Relaxed structures from a DFT study of these cases:
- isopropoxodimethylaluminium adsorbed on a full inhibitor layer of bis(dimethylamino)dimethylsilane (bound by SiMe2(NMe2)2 + H* → SiC4H12N* + C2H7N; 2.1 per nm²) on amorphous SiO2 with 4.1 OH per nm²
- the reaction O-H* + AlMe2(OiPr) → O-AlMe2* + iPrOH (AlMe2(OiPr) = isopropoxodimethylaluminium) at a full inhibitor layer of bis(dimethylamino)dimethylsilane (bound by SiMe2(NMe2)2 + H* → SiC4H12N* + C2H7N; 2.1 per nm²) on amorphous SiO2 with 4.1 OH per nm²
- the reaction O-H* + AlMe2(OiPr) → O-AlMe(OiPr)* + CH4 (AlMe2(OiPr) = isopropoxodimethylaluminium) at a full inhibitor layer of bis(dimethylamino)dimethylsilane (bound by SiMe2(NMe2)2 + H* → SiC4H12N* + C2H7N; 2.1 per nm²) on amorphous SiO2 with 4.1 OH per nm²
- the reaction O-[C4H12NSi]* + AlMe2(OiPr) → O-AlMe(OiPr)* + [C4H12NSi]Me (AlMe2(OiPr) = isopropoxodimethylaluminium) at a full inhibitor layer of bis(dimethylamino)dimethylsilane (bound by SiMe2(NMe2)2 + H* → SiC4H12N* + C2H7N; 2.1 per nm²) on amorphous SiO2 with 4.1 OH per nm²
- isopropoxodimethylaluminium adsorbed on a full inhibitor layer of bis(dimethylamino)dimethylsilane (bound by SiMe2(NMe2)2 + H* → SiC4H12N* + C2H7N; 2.1 per nm²), less one molecule per cell, on amorphous SiO2 with 4.1 OH per nm²
- the reaction O-H* + AlMe2(OiPr) → O-AlMe2* + iPrOH (AlMe2(OiPr) = isopropoxodimethylaluminium) at a full inhibitor layer of bis(dimethylamino)dimethylsilane (bound by SiMe2(NMe2)2 + H* → SiC4H12N* + C2H7N; 2.1 per nm²), less one molecule per cell, on amorphous SiO2 with 4.1 OH per nm²
- the reaction O-H* + AlMe2(OiPr) → O-AlMe(OiPr)* + CH4 (AlMe2(OiPr) = isopropoxodimethylaluminium) at a full inhibitor layer of bis(dimethylamino)dimethylsilane (bound by SiMe2(NMe2)2 + H* → SiC4H12N* + C2H7N; 2.1 per nm²), less one molecule per cell, on amorphous SiO2 with 4.1 OH per nm²
- the reaction O-[C4H12NSi]* + AlMe2(OiPr) → O-AlMe(OiPr)* + [C4H12NSi]Me (AlMe2(OiPr) = isopropoxodimethylaluminium) at a full inhibitor layer of bis(dimethylamino)dimethylsilane (bound by SiMe2(NMe2)2 + H* → SiC4H12N* + C2H7N; 2.1 per nm²), less one molecule per cell, on amorphous SiO2 with 4.1 OH per nm²

They can include metastable forms and reference structures, such as a clean host or a free molecule. Learned potentials proposed many of the starting structures, and made any amorphous part.

A slab (AlC17H58N3O61Si32), relaxed in r2SCAN+rVV10 with the first 34 atoms held:
172
Lattice="12.0481 0 0 -0.1842 12.0409 0 0 0 30" pbc="T T F"
H 6.495 8.504 6
H 1.397 2.37 6.221
H 5.891 4.253 6.189
H 11.44 11.547 6.236
O 0.269 11.591 6.618
O 0.771 2.226 6.933
O 8.161 3.645 7.092
H 10.633 4.226 7.212
Si 6.606 3.958 7.436
Si 6.571 8.685 7.449
Si 0.771 0.764 7.654
O 7.192 10.182 7.744
H 2.94 4.14 7.884
Si 9.444 3.98 8.027
O 5.941 2.668 8.148
O 7.549 7.546 8.092
O 5.076 8.57 8.086
O 2.237 0.405 8.21
O 6.488 5.182 8.481
O 9.145 0.083 8.704
O 11.695 0.874 8.784
O 9.067 5.368 8.81
O 3.884 10.753 8.875
O 9.703 2.679 8.951
Si 7.654 6.183 8.968
Si 7.948 10.878 9.001
Si 3.326 0.06 9.346
Si 10.2 1.178 9.301
Si 4.285 9.267 9.312
O 8.806 9.659 9.647
O 2.968 8.441 9.835
O 6.863 11.426 10.101
O 5.329 9.28 10.562
O 2.308 11.819 10.685
Si 2.989 4.304 9.342
O 2.973 5.897 9.512
O 4.474 1.167 9.667
Si 5.36 2.527 9.665
O 4.363 3.748 9.985
O 1.78 3.609 10.177
O 7.29 6.481 10.505
Si 2.831 7.039 10.618
O 6.544 2.682 10.781
O 10.397 1.115 10.902
Si 9.208 9.477 11.207
O 1.418 6.804 11.391
O 10.713 9.988 11.402
O 4.127 7.062 11.612
Si 1.333 3.331 11.715
O 11.767 3.265 11.686
O 9.011 7.971 11.726
Si 7.129 11.508 11.702
O 9.091 3.169 11.824
O 8.012 0.883 11.898
Si 7.671 7.081 11.947
Si 4.986 8.417 11.928
Si 10.49 2.326 11.988
Si 7.639 2.442 11.955
Si 2.029 0.321 12.126
O 8.197 10.371 12.111
O 2.029 1.946 12.232
O 0.332 11.865 12.298
O 6.421 7.97 12.524
O 1.777 4.578 12.687
Si 11.528 10.559 12.669
O 5.918 11.412 12.775
Si 1.226 6.108 12.863
O 4.036 9.306 12.885
O 7.977 5.907 12.985
O 0.49 9.356 13.061
O 2.765 11.662 13.26
O 10.753 1.702 13.461
O 7.093 2.673 13.466
O 11.811 6.057 13.562
H 4.926 5.761 13.693
O 2.015 7.181 13.823
O 10.482 11.074 13.809
Si 3.387 10.334 13.958
H 5.281 4.082 14.073
Si 1.209 8.542 14.269
H 7.829 10.125 14.349
Si 10.265 0.497 14.424
Si 5.952 11.324 14.431
O 8.664 0.686 14.529
C 4.883 5.01 14.486
Si 8.589 5.818 14.489
O 9.389 4.428 14.666
H 3.825 4.865 14.713
O 9.667 7.025 14.684
Si 7.471 1.759 14.78
O 2.295 9.563 14.876
O 7.062 10.256 14.917
Si 11.23 6.699 14.98
O 4.535 10.791 14.972
O 6.218 0.775 15.06
H 0.325 3.747 15.342
H 8.975 3.792 15.283
O 0.017 8.096 15.25
H 1.906 2.954 15.398
O 7.392 5.997 15.546
O 10.865 0.581 15.915
C 0.958 3.084 15.932
Si 5.85 5.621 15.943
H 0.474 2.11 15.991
O 7.843 2.705 16.019
H 10.55 9.577 16.045
O 11.433 5.837 16.293
H 5.67 8.024 16.326
H 4.482 3.063 16.376
H 7.123 3.399 16.371
H 4.069 7.281 16.369
H 8.867 9.956 16.444
H 1.025 11.751 16.41
C 5.107 7.157 16.682
H 3.259 4.976 16.824
C 9.897 10.004 16.803
H 1.933 6.094 17.041
H 10.527 3.456 17.052
N 6.094 4.251 17.051
C 5.074 3.229 17.277
H 1.052 10.224 17.31
Si 10.383 11.723 17.288
C 1.011 11.316 17.412
H 5.559 2.281 17.534
C 2.442 5.242 17.491
Si 1.335 3.754 17.618
H 8.623 1.135 17.707
H 9.96 9.365 17.689
H 5.13 7.175 17.773
H 7.937 7.993 17.8
H 1.924 11.63 17.927
Al 11.298 6.107 18.015
H 2.843 1.874 18.098
C 10.739 3.352 18.115
H 4.411 3.503 18.099
H 7.67 5.187 18.11
N -0.164 11.774 18.146
H 0.491 8.329 18.239
C 9.19 0.42 18.31
H 11.015 2.318 18.326
C 6.823 4.527 18.295
H 2.88 5.562 18.438
N 11.852 4.264 18.496
O 9.666 6.248 18.6
H 8.318 11.67 18.62
C 2.07 2.396 18.664
H 7.209 3.584 18.698
H 9.846 3.619 18.682
H 1.295 1.658 18.885
C 0.41 7.442 18.877
C 7.878 7.849 18.879
H 6.168 4.975 19.054
H 1.433 7.127 19.085
H 7.059 7.16 19.09
H 9.526 0.943 19.206
H 7.637 8.807 19.346
C 9.194 7.304 19.417
H 9.921 8.131 19.415
C -0.141 11.323 19.528
H 2.513 2.745 19.599
H -0.081 10.23 19.62
H -0.012 7.781 19.828
C -0.03 4.221 19.969
H 0.732 11.739 20.047
H 11.013 11.66 20.057
H 0.12 3.196 20.317
H 0.823 4.831 20.268
H 11.118 4.624 20.439
H 8.387 5.955 20.888
C 9.048 6.825 20.855
H 10.017 6.538 21.269
H 8.624 7.606 21.491

A slab (AlC12H43N2O61Si31), relaxed in r2SCAN+rVV10 with the first 34 atoms held:
150
Lattice="12.0481 0 0 -0.1842 12.0409 0 0 0 30" pbc="T T F"
H 6.495 8.504 6
H 1.397 2.37 6.221
H 5.891 4.253 6.189
H 11.44 11.547 6.235
O 0.269 11.591 6.618
O 0.771 2.226 6.933
O 8.161 3.645 7.092
H 10.633 4.226 7.212
Si 6.606 3.958 7.436
Si 6.571 8.685 7.449
Si 0.771 0.764 7.654
O 7.192 10.182 7.744
H 2.94 4.14 7.884
Si 9.444 3.98 8.027
O 5.941 2.668 8.148
O 7.549 7.546 8.092
O 5.076 8.57 8.086
O 2.237 0.405 8.21
O 6.488 5.182 8.481
O 9.145 0.083 8.704
O 11.695 0.874 8.784
O 9.067 5.368 8.81
O 3.884 10.753 8.875
O 9.703 2.679 8.951
Si 7.654 6.183 8.968
Si 7.948 10.878 9.001
Si 3.326 0.06 9.346
Si 10.2 1.178 9.301
Si 4.285 9.267 9.312
O 8.806 9.659 9.647
O 2.968 8.441 9.835
O 6.863 11.426 10.101
O 5.329 9.28 10.562
O 2.308 11.819 10.685
Si 3.006 4.292 9.336
O 2.969 5.886 9.495
O 4.467 1.169 9.661
Si 5.364 2.519 9.668
O 4.386 3.757 9.984
O 1.811 3.567 10.16
O 7.281 6.474 10.504
Si 2.841 7.031 10.594
O 6.527 2.625 10.805
O 10.364 1.1 10.898
Si 9.188 9.47 11.217
O 1.418 6.819 11.352
O 10.675 9.988 11.499
O 11.731 3.294 11.556
O 4.137 7.044 11.583
Si 1.297 3.304 11.677
O 9.004 7.955 11.722
Si 7.105 11.497 11.709
O 9.045 3.175 11.764
Si 10.458 2.366 11.918
Si 7.667 7.065 11.945
Si 4.986 8.402 11.921
O 7.98 0.862 12.018
Si 7.615 2.433 11.997
Si 2.008 0.275 12.142
O 8.159 10.346 12.106
O 1.94 1.906 12.232
O 0.344 11.753 12.372
O 6.414 7.944 12.527
O 1.72 4.565 12.647
O 5.871 11.361 12.749
Si 1.191 6.102 12.797
Si 11.419 10.561 12.812
O 4.012 9.255 12.885
O 7.985 5.878 12.969
O 2.774 11.621 13.26
O 10.76 1.791 13.38
H 4.971 5.785 13.427
O 11.735 6.086 13.415
O 0.213 9.284 13.359
O 7.107 2.749 13.503
O 1.945 7.154 13.806
O 10.367 11.202 13.879
H 5.135 4.125 13.986
Si 3.391 10.293 13.964
C 4.815 5.127 14.281
Si 1.162 8.476 14.382
Si 5.962 11.333 14.407
Si 10.331 0.688 14.469
H 3.74 5.102 14.472
Si 8.544 5.729 14.481
H 7.976 10.339 14.455
O 9.383 4.344 14.593
O 8.768 0.95 14.781
O 9.65 6.916 14.75
Si 7.432 1.871 14.865
Si 11.194 6.473 14.91
O 2.292 9.506 14.879
O 7.132 10.347 14.919
O 6.223 0.797 14.979
O 4.565 10.742 14.958
H 9.253 3.868 15.424
O 7.351 5.842 15.533
O 0.1 7.831 15.474
O 11.231 0.896 15.766
Si 5.72 5.734 15.773
H 5.849 8.166 15.752
H 4.146 3.28 16.017
H 4.185 7.665 16.076
H 1.79 1.425 16.214
O 7.558 2.814 16.152
O 11.557 5.57 16.169
H 3.023 0.163 16.348
C 5.23 7.446 16.294
H 6.824 3.464 16.414
H 2.748 6.002 16.81
H 10.475 9.981 16.828
C 2.178 0.636 16.861
C 4.486 3.521 17.023
N 5.604 4.463 16.979
N 0.958 11.698 17.145
Si 11.562 0.204 17.233
Al 0.326 6.766 17.201
H 9.205 11.106 17.334
H 5.391 7.621 17.361
H 2.28 10.103 17.448
H 4.815 2.59 17.495
C 10.243 10.805 17.508
H 3.637 3.911 17.595
C 2.188 6.46 17.627
H 9.007 6.567 17.575
H 8.967 8.33 17.7
H 2.575 1.105 17.776
H 2.714 7.366 17.934
C 1.44 10.593 17.954
H 0.654 9.851 18.107
H 11.943 2.423 18.234
C 6.091 4.777 18.323
H 6.96 5.432 18.261
C 9.021 7.406 18.275
O 11.429 7.593 18.339
H 10.261 1.937 18.427
C 11.292 1.575 18.461
H 2.233 5.77 18.478
H 10.307 10.411 18.524
H 6.396 3.858 18.832
H 5.32 5.268 18.93
H 8.131 7.344 18.907
H 1.8 10.916 18.944
H 10.433 5.21 19.137
C 10.282 7.361 19.123
H 11.504 1.252 19.483
C 10.404 6.033 19.859
H 10.233 8.168 19.867
H 9.554 5.868 20.525
H 11.319 6.007 20.454

A slab (AlC13H47N2O61Si31), relaxed in r2SCAN+rVV10 with the first 34 atoms held:
155
Lattice="12.0481 0 0 -0.1842 12.0409 0 0 0 27.5" pbc="T T F"
H 6.495 8.504 6
H 1.397 2.37 6.221
H 5.891 4.253 6.189
H 11.44 11.547 6.235
O 0.269 11.591 6.618
O 0.771 2.226 6.933
O 8.161 3.645 7.092
H 10.633 4.226 7.212
Si 6.606 3.958 7.436
Si 6.571 8.685 7.449
Si 0.771 0.764 7.654
O 7.192 10.182 7.743
H 2.94 4.14 7.884
Si 9.444 3.98 8.027
O 5.941 2.668 8.148
O 7.549 7.546 8.092
O 5.076 8.57 8.086
O 2.237 0.405 8.21
O 6.488 5.182 8.481
O 9.145 0.083 8.704
O 11.695 0.874 8.784
O 9.067 5.368 8.81
O 3.884 10.753 8.875
O 9.703 2.679 8.951
Si 7.654 6.183 8.968
Si 7.948 10.878 9
Si 3.326 0.06 9.347
Si 10.2 1.178 9.301
Si 4.285 9.267 9.312
O 8.806 9.659 9.647
O 2.968 8.441 9.835
O 6.863 11.426 10.101
O 5.329 9.28 10.562
O 2.308 11.819 10.685
Si 2.998 4.304 9.331
O 3.014 5.898 9.477
O 4.476 1.163 9.664
Si 5.356 2.523 9.664
O 4.36 3.741 9.988
O 1.777 3.62 10.154
O 7.32 6.445 10.526
Si 2.844 7.03 10.585
O 6.525 2.681 10.794
O 10.357 1.101 10.901
Si 9.179 9.479 11.222
O 1.397 6.807 11.285
O 10.664 10.017 11.465
O 11.727 3.274 11.594
O 4.114 7.048 11.608
Si 1.293 3.328 11.675
Si 7.101 11.507 11.705
O 9.059 3.186 11.801
O 8.996 7.97 11.752
O 7.968 0.888 11.943
Si 10.459 2.341 11.946
Si 4.97 8.41 11.925
Si 7.617 2.452 11.968
Si 7.666 7.065 11.973
Si 2.001 0.312 12.123
O 8.16 10.369 12.115
O 1.976 1.945 12.209
O 0.309 11.844 12.293
O 6.403 7.95 12.516
O 1.684 4.594 12.649
Si 1.148 6.136 12.744
Si 11.467 10.59 12.74
O 3.992 9.307 12.848
O 5.873 11.407 12.759
O 7.978 5.921 13.064
O 0.35 9.344 13.181
O 11.679 6.176 13.331
O 2.72 11.641 13.262
O 10.73 1.771 13.425
O 7.106 2.725 13.495
O 1.929 7.169 13.745
Si 3.344 10.307 13.95
O 10.476 11.166 13.894
Si 1.15 8.503 14.307
Si 5.91 11.312 14.413
Si 10.291 0.616 14.477
O 8.67 0.729 14.564
H 5.028 4.326 14.565
Si 8.466 5.825 14.61
H 4.412 7.258 14.555
H 7.929 10.359 14.572
Si 7.428 1.741 14.758
O 9.157 4.343 14.881
Si 11.245 6.598 14.869
O 9.659 6.904 14.865
O 2.262 9.517 14.872
O 7.035 10.273 14.917
O 6.183 0.771 15.032
H 1.77 3.53 15.014
O 4.504 10.764 14.952
H 5.69 8.27 15.243
H 10.045 4.387 15.287
O 0.025 7.929 15.327
C 4.936 7.518 15.477
C 4.876 4.439 15.643
O 7.266 5.996 15.624
H 0.571 2.522 15.83
H 8.265 3.46 15.787
H 3.801 4.477 15.816
O 10.949 0.878 15.904
O 11.545 5.362 15.862
C 1.366 3.255 15.992
O 7.697 2.675 16.085
H 5.263 3.542 16.129
H 2.413 6.386 16.081
Si 5.705 5.999 16.209
H 4.205 7.967 16.151
H 2.162 2.765 16.557
H 10.307 0.941 16.699
Si 0.724 4.754 16.866
H 9.47 10.524 16.9
C 1.963 6.13 17.041
H 7.759 10.776 17.279
H 1.517 7.041 17.445
H 2.769 5.827 17.714
C 8.749 10.645 17.714
O 9.262 1 17.813
H 6.643 7.986 17.79
N 5.748 6.088 17.912
Al 7.976 2.217 17.953
H 0.082 2.26 18.082
H 9.573 4.239 18.083
H 6.172 0.387 18.225
H 5.419 1.966 18.154
H 7.9 4.767 18.217
H 4.791 4.272 18.336
H 8.749 9.722 18.3
N 0.108 4.339 18.395
H 11.263 11.643 18.381
C 6.284 1.426 18.549
C 8.601 3.984 18.523
C 6.307 7.269 18.543
C 9.127 11.832 18.582
C 11.994 2.984 18.884
C 5.233 5.123 18.854
H -0.066 6.348 19.01
H 7.171 7.014 19.171
H 5.564 7.771 19.177
C 10.516 11.669 19.178
H 10.987 2.836 19.289
C 11.89 5.338 19.413
H 8.396 11.911 19.399
H 6.022 4.738 19.514
H 4.459 5.571 19.493
H 6.178 1.431 19.639
H 8.718 4.066 19.608
H 0.669 2.757 19.68
H 10.587 10.734 19.738
H 10.939 0.454 19.849
H 10.873 5.231 19.806
H 0.54 5.245 20.256

A slab (AlC13H47N2O61Si31), relaxed in r2SCAN+rVV10 with the first 34 atoms held:
155
Lattice="12.0481 0 0 -0.1842 12.0409 0 0 0 27.5" pbc="T T F"
H 6.495 8.504 6
H 1.397 2.37 6.221
H 5.891 4.253 6.189
H 11.44 11.547 6.235
O 0.269 11.591 6.618
O 0.771 2.226 6.933
O 8.161 3.645 7.092
H 10.633 4.226 7.212
Si 6.606 3.958 7.436
Si 6.571 8.685 7.449
Si 0.771 0.764 7.654
O 7.192 10.182 7.743
H 2.94 4.14 7.884
Si 9.444 3.98 8.027
O 5.941 2.668 8.148
O 7.549 7.546 8.092
O 5.076 8.57 8.086
O 2.237 0.405 8.21
O 6.488 5.182 8.481
O 9.145 0.083 8.704
O 11.695 0.874 8.784
O 9.067 5.368 8.81
O 3.884 10.753 8.875
O 9.703 2.679 8.951
Si 7.654 6.183 8.968
Si 7.948 10.878 9
Si 3.326 0.06 9.347
Si 10.2 1.178 9.301
Si 4.285 9.267 9.312
O 8.806 9.659 9.647
O 2.968 8.441 9.835
O 6.863 11.426 10.101
O 5.329 9.28 10.562
O 2.308 11.819 10.685
Si 3.009 4.304 9.329
O 3.03 5.899 9.461
O 4.472 1.162 9.662
Si 5.355 2.52 9.657
O 4.371 3.745 9.987
O 1.797 3.62 10.158
O 7.303 6.475 10.512
Si 2.857 7.024 10.575
O 6.537 2.658 10.761
O 10.339 1.092 10.904
Si 9.2 9.477 11.215
O 1.408 6.804 11.264
O 11.727 3.268 11.53
O 10.68 10.025 11.467
O 4.134 7.039 11.591
O 9.045 3.188 11.745
Si 1.29 3.324 11.67
O 9.008 7.97 11.747
Si 7.116 11.501 11.707
Si 10.449 2.366 11.914
Si 4.981 8.4 11.923
O 7.931 0.891 11.999
Si 7.603 2.47 11.961
Si 7.676 7.064 11.96
Si 2.009 0.303 12.135
O 8.178 10.362 12.116
O 1.976 1.94 12.212
O 0.316 11.85 12.339
O 6.419 7.954 12.527
O 1.64 4.596 12.65
Si 1.118 6.143 12.719
Si 11.408 10.64 12.774
O 5.918 11.295 12.786
O 4.007 9.267 12.876
O 7.99 5.886 12.995
O 11.627 6.218 13.241
O 0.245 9.399 13.313
O 2.748 11.615 13.261
O 10.729 1.852 13.409
O 7.056 2.829 13.439
H 4.923 5.175 13.461
O 1.882 7.181 13.731
O 10.329 11.267 13.82
Si 3.358 10.277 13.964
Si 1.102 8.493 14.343
H 4.913 3.68 14.392
C 4.682 4.743 14.437
H 7.864 10.276 14.405
Si 5.901 11.406 14.423
Si 10.221 0.726 14.451
Si 8.467 5.659 14.531
H 3.602 4.85 14.575
O 8.631 0.972 14.652
O 9.174 4.193 14.689
Si 7.338 1.944 14.794
Si 11.217 6.525 14.811
O 6.106 0.885 14.901
O 9.617 6.775 14.886
O 2.264 9.487 14.874
O 4.547 10.735 14.956
H 10.07 4.183 15.059
H 5.567 8.061 15.109
O 7.196 10.539 15.06
O -0.009 7.841 15.341
H 3.934 7.453 15.402
O 7.207 5.738 15.506
O 11.624 5.224 15.661
Si 5.55 5.674 15.788
C 4.962 7.438 15.77
O 10.969 0.926 15.852
H -0.084 10.487 16.046
O 7.265 2.808 16.143
H 7.781 3.62 16.147
H 1.942 3.454 16.215
H 0.529 2.398 16.372
H 10.567 0.262 16.48
H 4.319 3.195 16.566
H 4.967 7.903 16.755
H 7.66 7.908 16.762
C 1.106 3.182 16.865
Al 7.833 10.512 17.012
O 9.552 10.941 16.969
C -0.124 10.462 17.134
Si 0.081 4.684 17.174
N 5.247 4.936 17.295
H 1.905 6.347 17.261
H 10.325 9.059 17.328
C 4.665 3.626 17.504
H 0.598 9.727 17.494
H 0.176 11.447 17.5
H 5.606 11.754 17.54
H 7.127 0.853 17.626
C 7.593 8.648 17.562
C 10.527 10.102 17.609
H 1.528 2.771 17.785
H 8.809 5.178 17.793
C 6.663 11.855 17.808
H 5.392 2.929 17.937
C 1.063 6.083 17.909
H 9.377 2.693 17.951
H 6.603 8.545 18.015
N 10.73 4.32 18.081
H 10.115 6.335 18.05
H 0.467 6.986 18.057
H 3.808 3.695 18.186
H 11.059 2.256 18.253
C 9.745 5.35 18.345
H 6.253 6.457 18.344
H 8.314 8.348 18.328
C 10.292 2.995 18.478
C 5.758 5.504 18.526
H 1.47 5.786 18.878
H 6.715 11.702 18.893
H 6.492 4.832 18.995
C 10.422 10.249 19.12
H 4.951 5.668 19.254
H 9.49 5.397 19.411
H 10.606 11.289 19.401
H 9.432 9.969 19.482
H 10.083 2.963 19.554
H 11.16 9.62 19.624

A slab (AlC13H47N2O61Si31), relaxed in r2SCAN+rVV10 with the first 34 atoms held:
155
Lattice="12.0481 0 0 -0.1842 12.0409 0 0 0 27.5" pbc="T T F"
H 6.495 8.504 6
H 1.397 2.37 6.221
H 5.891 4.253 6.189
H 11.44 11.547 6.235
O 0.269 11.591 6.618
O 0.771 2.226 6.933
O 8.161 3.645 7.092
H 10.633 4.226 7.212
Si 6.606 3.958 7.436
Si 6.571 8.685 7.449
Si 0.771 0.764 7.654
O 7.192 10.182 7.743
H 2.94 4.14 7.884
Si 9.444 3.98 8.027
O 5.941 2.668 8.148
O 7.549 7.546 8.092
O 5.076 8.57 8.086
O 2.237 0.405 8.21
O 6.488 5.182 8.481
O 9.145 0.083 8.704
O 11.695 0.874 8.784
O 9.067 5.368 8.81
O 3.884 10.753 8.875
O 9.703 2.679 8.951
Si 7.654 6.183 8.968
Si 7.948 10.878 9
Si 3.326 0.06 9.347
Si 10.2 1.178 9.301
Si 4.285 9.267 9.312
O 8.806 9.659 9.647
O 2.968 8.441 9.835
O 6.863 11.426 10.101
O 5.329 9.28 10.562
O 2.308 11.819 10.685
Si 2.999 4.302 9.329
O 3.001 5.897 9.471
O 4.474 1.165 9.663
Si 5.356 2.524 9.665
O 4.365 3.747 9.987
O 1.783 3.608 10.148
O 7.32 6.444 10.527
Si 2.841 7.028 10.58
O 6.524 2.676 10.799
O 10.344 1.094 10.901
Si 9.173 9.476 11.225
O 1.395 6.813 11.284
O 10.659 10.009 11.473
O 11.724 3.27 11.566
O 4.118 7.041 11.595
Si 1.289 3.324 11.668
Si 7.09 11.505 11.705
O 9.057 3.183 11.793
O 8.988 7.968 11.759
Si 10.458 2.342 11.936
Si 4.967 8.403 11.922
O 7.947 0.886 11.976
Si 7.613 2.457 11.977
Si 7.663 7.054 11.98
Si 1.995 0.308 12.123
O 8.153 10.368 12.114
O 1.971 1.942 12.21
O 0.3 11.847 12.284
O 6.394 7.936 12.523
O 1.67 4.594 12.638
Si 1.139 6.137 12.739
Si 11.462 10.594 12.744
O 5.847 11.385 12.736
O 3.994 9.279 12.87
O 7.97 5.906 13.068
O 0.355 9.357 13.189
O 11.665 6.181 13.311
O 2.708 11.623 13.26
O 10.746 1.784 13.413
O 7.117 2.752 13.505
H 4.928 5.459 13.738
O 1.919 7.162 13.749
O 10.468 11.18 13.892
Si 3.339 10.297 13.956
Si 1.142 8.498 14.312
Si 5.905 11.313 14.393
Si 10.315 0.64 14.48
H 7.929 10.359 14.486
O 8.698 0.779 14.601
Si 8.451 5.793 14.619
H 5.064 3.995 14.701
C 4.737 5.036 14.729
Si 7.43 1.756 14.761
O 9.133 4.312 14.903
H 3.657 5.042 14.886
Si 11.232 6.587 14.855
O 9.644 6.876 14.868
H 5.35 8.199 14.945
O 2.265 9.499 14.882
O 7.055 10.3 14.885
O 4.503 10.772 14.946
O 6.181 0.779 14.982
H 1.877 3.613 15.013
H 10.033 4.351 15.28
O 0.001 7.925 15.315
O 7.244 5.963 15.631
H 0.706 2.544 15.79
O 11.553 5.345 15.833
O 11.018 0.909 15.884
H 8.182 3.444 15.908
C 1.462 3.311 15.978
Si 5.619 6.04 16.021
C 5.21 7.84 15.965
O 7.617 2.649 16.137
H 2.377 6.475 16.13
H 4.183 8.049 16.269
H 2.267 2.856 16.56
H 5.88 8.439 16.584
H 10.384 0.934 16.686
H 9.933 10.524 16.845
Si 0.734 4.771 16.854
H 4.822 3.474 16.969
H 8.171 10.568 17.048
C 1.909 6.197 17.076
H 1.415 7.087 17.47
N 5.303 5.425 17.584
C 9.122 10.534 17.58
O 9.321 0.91 17.778
H 2.71 5.92 17.762
H 5.436 1.289 17.906
C 4.854 4.082 17.873
Al 7.931 2.002 17.963
H 0.155 2.233 18.002
H 9.169 9.597 18.141
H 9.379 4.093 18.222
H 6.281 11.938 18.167
H 3.845 4.082 18.317
C 6.336 0.954 18.427
N 0.098 4.305 18.362
H 7.69 4.524 18.434
H 5.762 7.238 18.549
C 9.265 11.724 18.513
H 11.42 11.775 18.532
H 5.519 3.587 18.589
C 8.436 3.76 18.674
C -0.04 2.933 18.813
C 5.417 6.232 18.784
H 11.928 6.29 19.026
H 10.992 2.742 19.172
C 10.595 11.71 19.247
H 4.446 6.319 19.296
H 8.454 11.681 19.254
C 11.838 5.27 19.401
H 6.106 0.986 19.497
H 6.125 5.787 19.495
H 0.657 2.713 19.635
H 8.586 3.778 19.757
H 10.813 5.138 19.765
H 10.708 10.784 19.815
H 10.854 0.509 19.938
H 0.47 5.163 20.258
